Relaxed crystal structures

Cu3InO6 (R-3m), relaxed in r2SCAN:
{"group": "R-3m", "cell": {"a": 5.894, "c": 14.904}, "sites": [["In", "3a", 0, 0, 0], ["Cu", "9d", 0.5, 0, 0.5], ["O", "18h", 0.1455, 0.8545, 0.1067]]}
